Relaxed surfaces of ZrWO2N2 (P21)

Miller indices refer to the conventional cell with roughly a = 5.1 Å, b = 5.0 Å, c = 4.9 Å, beta = 90.3°. A slab's termination, or an adsorbate's site, needn't be the most stable one. Unless it was free, the lattice is the bulk crystal's, which may come from another functional.

A (001) slab (12 N, 12 O, 6 W and 6 Zr atoms), relaxed in r2SCAN:
36
Lattice="5.1632 0 0 0 5.1835 0 0 0 29.4427" pbc="T T F"
O 1.343 2.357 7.718
O 1.643 5.054 7.769
Zr 0.308 3.882 8.794
W 2.203 1.262 8.932
N 3.692 2.538 9.44
N 3.783 5.164 9.576
N 1.302 2.574 10.178
N 1.289 5.181 10.222
W 2.742 3.839 10.733
Zr 4.884 1.323 10.996
O 4.386 3.511 11.736
O 3.174 0.974 12.121
O 1.907 3.682 12.422
O 0.668 0.936 12.842
Zr 0.158 3.942 13.591
W 2.426 1.205 13.793
N 3.7 2.555 14.389
N 3.763 5.168 14.574
N 1.3 2.576 14.869
N 1.363 5.147 15.054
W 2.637 3.797 15.649
Zr 4.905 1.35 15.852
O 4.394 3.528 16.601
O 3.156 1.09 17.021
O 1.888 3.566 17.321
O 0.677 0.919 17.706
Zr 0.178 3.915 18.447
W 2.321 1.248 18.709
N 3.774 2.59 19.221
N 3.761 5.165 19.264
N 1.28 2.573 19.867
N 1.371 5.129 20.003
W 2.859 3.854 20.511
Zr 4.755 1.29 20.649
O 3.42 2.462 21.674
O 3.72 4.949 21.725

A (11-1) slab (16 N, 16 O, 8 W and 8 Zr atoms), relaxed in r2SCAN with the first 20 atoms held:
48
Lattice="7.0506 0 0 3.3433 6.3073 0 0 0 26.2736" pbc="T T F"
O 2.455 0.628 11.081
W 7.557 1.186 11.329
Zr 4.339 1.429 11.424
Zr 5.69 4.617 11.473
W 2.472 4.621 11.734
N 3.969 3.44 12.184
N 6.061 0.35 12.276
O 7.575 4.657 12.343
O 1.102 1.977 12.867
O 5.221 5.505 13.407
N 3.779 1.259 13.6
N 2.543 4.566 13.822
O 5.798 2.676 14.034
W 3.85 3.234 14.282
Zr 5.69 0.357 14.426
Zr 7.683 3.476 14.377
W 2.472 0.361 14.687
N 7.312 5.488 15.137
N 2.354 2.398 15.229
O 0.524 0.397 15.296
N 2.644 0.35 7.647
O 5.977 1.027 7.634
N 7.449 3.596 7.704
O 3.065 4.329 7.71
W 7.061 5.379 8.426
Zr 2.452 2.604 8.518
Zr 4.069 5.851 8.468
W 6.249 2.459 8.702
N 5.661 4.546 9.247
N 7.799 1.493 9.3
O 4.29 2.285 9.266
O 8.037 5.993 9.822
O 2.007 3.443 10.387
N 3.733 5.559 10.611
N 6.256 2.528 10.815
O 4.419 4.107 15.751
O 5.223 1.3 16.231
N 7.149 3.26 16.497
N 2.487 0.303 16.771
O 9.177 4.626 17.219
Zr 2.017 2.379 17.361
W 7.124 5.264 17.363
Zr 3.998 5.528 17.354
W 5.832 2.397 17.56
O 3.879 2.525 18.074
N 7.184 1.299 18.241
N 5.647 4.387 18.204
O 7.741 6.081 18.742

A (111) slab (32 N, 32 O, 16 W and 16 Zr atoms), relaxed in r2SCAN with the first 38 atoms held:
96
Lattice="7.1964 0 0 0.3566 12.5322 0 0 0 26.6501" pbc="T T F"
O 2.477 1.906 11.386
O 6.254 8.172 11.386
Zr 4.593 2.418 11.478
Zr 1.174 8.684 11.478
W 6.758 5.43 11.559
W 3.339 11.697 11.559
Zr 2.96 5.729 11.74
Zr 6.736 11.995 11.74
W 0.795 2.476 11.822
W 4.571 8.742 11.822
N 1.242 4.322 12.124
N 5.018 10.588 12.124
O 5.076 5.626 12.25
O 1.656 11.892 12.25
N 6.311 1.543 12.645
N 2.892 7.809 12.645
O 3.952 3.114 13.325
O 0.181 6.247 13.325
O 0.532 9.38 13.325
O 3.958 12.513 13.325
N 1.172 2.293 13.735
N 4.949 8.559 13.735
N 2.961 5.563 13.937
N 6.738 11.829 13.937
O 6.254 3.884 14.299
O 2.834 10.15 14.299
Zr 1.174 4.396 14.39
Zr 4.95 10.662 14.39
W 6.758 1.143 14.471
W 3.339 7.409 14.471
Zr 2.96 1.441 14.653
W 4.571 4.455 14.735
Zr 6.736 7.707 14.653
W 1.151 10.721 14.735
N 1.242 0.034 15.036
N 5.018 6.3 15.036
O 5.076 1.338 15.162
O 1.656 7.604 15.162
O 6.997 2.132 7.703
O 1.592 6.264 7.698
O 3.577 8.398 7.703
O 5.369 12.53 7.698
N 4.181 4.701 7.864
N 0.761 10.968 7.864
N 2.571 1.702 8.038
N 6.348 7.968 8.038
Zr 0.754 0.603 8.463
Zr 4.53 6.869 8.463
W 3.106 3.539 8.748
W 6.883 9.805 8.748
Zr 6.323 3.63 8.815
Zr 2.904 9.896 8.815
W 3.941 0.635 8.891
W 0.521 6.901 8.891
O 1.327 3.926 8.974
O 5.104 10.192 8.974
N 4.672 2.395 9.28
N 1.253 8.661 9.28
N 6.276 5.725 9.559
N 2.857 11.991 9.559
O 0.172 1.053 10.335
O 3.948 7.319 10.335
O 3.533 4.207 10.513
O 7.31 10.473 10.513
N 4.543 0.315 10.819
N 1.123 6.581 10.819
N 6.423 3.568 10.965
N 3.003 9.834 10.965
N 2.992 3.488 15.516
N 6.768 9.754 15.516
O 0.191 2.085 16.113
O 3.967 8.351 16.113
O 0.624 4.956 16.253
O 4.4 11.222 16.253
N 2.955 1.223 16.79
N 5.059 4.333 16.761
N 6.732 7.489 16.79
N 1.639 10.599 16.761
Zr 0.964 0.424 17.317
O 2.819 6.028 17.309
Zr 4.741 6.69 17.317
O 6.595 12.294 17.309
W 3.697 3.048 17.406
W 0.277 9.314 17.406
W 4.433 0.17 17.605
W 1.013 6.436 17.605
Zr 6.947 3.473 17.719
Zr 3.527 9.739 17.719
N 4.952 1.962 18.277
N 1.532 8.228 18.277
O 0.526 1.856 18.584
O 2.573 3.647 18.559
O 4.303 8.122 18.584
O 6.349 9.913 18.559
N 7.307 5.39 18.731
N 3.887 11.656 18.731

A (101) slab (12 N, 12 O, 6 W and 6 Zr atoms), relaxed in r2SCAN:
36
Lattice="5.1835 0 0 0 7.1964 0 0 0 24.8456" pbc="T T F"
O 4.209 5.602 7.149
Zr 3.808 0.526 7.885
N 0.093 2.426 7.914
N 2.846 2.534 7.853
O 1.987 7.046 8.082
W 4.063 4.131 8.212
W 1.442 2.802 9.092
N 2.68 4.568 9.341
O 4.44 0.039 9.634
N 0.192 4.435 9.566
Zr 1.369 6.335 9.879
O 1.57 1.369 10.184
O 4.2 2.318 10.885
Zr 3.938 4.472 11.401
N 2.753 6.401 11.597
W 4.099 0.773 11.769
O 2.054 3.713 11.767
N 0.181 6.323 11.797
N 2.773 1.23 13.049
O 4.645 3.84 13.078
W 1.507 6.78 13.077
N 0.161 1.152 13.249
Zr 1.347 3.081 13.445
O 1.608 5.235 13.961
O 4.162 6.185 14.662
Zr 3.961 1.218 14.967
O 1.849 0.318 15.212
N 2.784 3.118 15.28
N 0.088 2.985 15.505
W 4.034 4.751 15.754
W 1.471 3.422 16.634
O 4.578 0.507 16.763
N 2.685 5.127 16.932
N 0.254 5.019 16.992
Zr 1.217 7.027 16.96
O 1.618 1.951 17.697
